Relaxed structures: R-3m Bi3Se4(0001) on Im-3m Ta(110)

6 cells of Bi3Se4(0001) on 12 of Ta(110), with [1-210] along [1-1-1]; the film is strained by −0.8% and −4.6% in the plane and +4.5% along its normal. The learned potential PET-MAD placed the film on the substrate, for up to three pairs of terminations. DFT then relaxed up to 6 Å on each side of the interface, with the rest of the substrate held and the rest of the film rigid, and the same atoms of each slab alone.

The interface (18 Bi, 24 Se and 60 Ta atoms), relaxed in r2SCAN+rVV10:
102
Lattice="-8.5581 0 0 -1.9018 -10.7582 0 0 0 35.84" pbc="T T F"
Ta -8.557 -8.071 6.687
Ta -5.705 -8.071 6.687
Ta -2.852 -8.071 6.687
Ta -9.508 -5.382 6.687
Ta -6.656 -5.382 6.687
Ta -3.803 -5.382 6.687
Ta -7.607 -2.692 6.687
Ta -4.754 -2.692 6.687
Ta -1.901 -2.692 6.687
Ta -8.557 -0.003 6.687
Ta -5.705 -0.003 6.687
Ta -2.852 -0.003 6.687
Ta -9.509 -9.414 8.892
Ta -6.656 -9.414 8.892
Ta -3.803 -9.414 8.892
Ta -7.607 -6.725 8.892
Ta -4.754 -6.725 8.892
Ta -1.902 -6.725 8.892
Ta -8.558 -4.035 8.892
Ta -5.705 -4.035 8.892
Ta -2.852 -4.035 8.892
Ta -6.656 -1.346 8.892
Ta -3.803 -1.346 8.892
Ta -0.951 -1.346 8.892
Ta -8.558 -8.069 11.257
Ta -5.705 -8.069 11.257
Ta -2.853 -8.069 11.257
Ta -6.656 -5.379 11.257
Ta -3.804 -5.379 11.257
Ta -0.951 -5.379 11.257
Ta -7.607 -2.69 11.257
Ta -4.755 -2.69 11.257
Ta -1.902 -2.69 11.257
Ta -5.705 0 11.257
Ta -2.853 0 11.257
Ta 0 0 11.257
Ta -3.803 -9.413 13.466
Ta -1.867 -6.703 13.511
Ta -5.711 -4.033 13.547
Ta -3.815 -1.369 13.493
Ta -9.51 -9.422 13.555
Ta -6.676 -9.397 13.574
Ta -7.591 -6.71 13.55
Ta -4.753 -6.706 13.558
Ta -8.543 -4.037 13.559
Ta -2.848 -4.043 13.553
Ta -0.934 -1.362 13.562
Ta -6.66 -1.334 13.58
Ta -2.836 -8.052 15.713
Ta -2.858 -0.009 15.68
Ta -4.796 -2.756 15.841
Ta -8.566 -8.018 15.896
Ta -6.642 -5.375 15.936
Ta -9.456 -5.327 15.914
Ta -7.57 -2.743 15.941
Ta -1.923 -2.699 15.927
Ta -7.617 -10.704 15.988
Ta -5.703 -8.079 15.957
Ta -3.761 -5.37 15.966
Ta -8.516 -0.024 15.959
Se -3.764 -9.465 17.58
Se -3.829 -1.213 17.645
Se -1.786 -7.042 17.735
Se -5.14 -6.393 17.887
Se -0.5 -1.83 17.88
Se -7.223 -8.781 17.959
Bi -2.515 -4.202 18.481
Bi -5.906 -3.376 18.492
Bi -8.087 -5.37 18.642
Bi -6.903 -0.221 18.71
Bi -2.405 -9.323 20.192
Bi -2.262 -1.085 20.392
Se -9.122 -9.711 22.424
Se -4.883 -9.731 22.42
Se -0.703 -2.501 22.371
Se -7.021 -6.099 22.482
Se -2.749 -6.12 22.455
Se -4.951 -2.512 22.458
Bi -9.155 -7.298 24.02
Bi -4.876 -7.298 24.02
Bi -7.094 -3.712 24.02
Bi -2.815 -3.712 24.02
Bi -5.034 -0.126 24.02
Bi -0.755 -0.126 24.02
Se -7.01 -8.454 25.73
Se -2.731 -8.454 25.73
Se -9.229 -4.868 25.73
Se -4.949 -4.868 25.73
Se -7.168 -1.282 25.73
Se -2.889 -1.282 25.73
Bi -9.145 -9.605 27.783
Bi -4.866 -9.605 27.783
Bi -7.085 -6.019 27.783
Bi -2.806 -6.019 27.783
Bi -5.024 -2.433 27.783
Bi -0.745 -2.433 27.783
Se -9.209 -7.194 29.258
Se -4.93 -7.194 29.258
Se -7.149 -3.608 29.258
Se -2.869 -3.608 29.258
Se -5.088 -0.022 29.258
Se -0.809 -0.022 29.258

The strained slab of R-3m Bi3Se4(0001) alone (18 Bi and 24 Se atoms), relaxed in r2SCAN+rVV10:
42
Lattice="-8.5581 0 0 -1.9018 -10.7582 0 0 0 25.6" pbc="T T F"
Se -7.484 -5.402 7.12
Se -2.807 -6.379 7.249
Bi -4.089 -3.834 7.214
Se -4.58 -9.786 7.478
Se -6.223 -1.644 7.585
Se -8.703 -8.96 7.923
Bi -9.136 -6.497 8.866
Se -2.452 -2.573 8.888
Bi -6.414 -3.92 9.11
Bi -2.235 -10.059 9.217
Bi -4.178 -7.705 9.238
Bi -4.26 -0.548 9.195
Se -4.817 -9.73 11.745
Se -9.114 -9.712 11.788
Se -7.025 -6.138 11.764
Se -2.773 -6.117 11.784
Se -4.984 -2.507 11.8
Se -0.653 -2.526 11.843
Bi -9.165 -7.308 13.377
Bi -4.886 -7.308 13.377
Bi -7.105 -3.722 13.377
Bi -2.826 -3.722 13.377
Bi -5.044 -0.136 13.377
Bi -0.765 -0.136 13.377
Se -7.02 -8.464 15.086
Se -2.741 -8.464 15.086
Se -9.239 -4.878 15.086
Se -4.96 -4.878 15.086
Se -7.178 -1.292 15.086
Se -2.899 -1.292 15.086
Bi -9.155 -9.614 17.14
Bi -4.876 -9.614 17.14
Bi -7.095 -6.028 17.14
Bi -2.816 -6.028 17.14
Bi -5.035 -2.442 17.14
Bi -0.755 -2.442 17.14
Se -9.219 -7.204 18.614
Se -4.94 -7.204 18.614
Se -7.159 -3.618 18.614
Se -2.88 -3.618 18.614
Se -5.098 -0.032 18.614
Se -0.819 -0.032 18.614
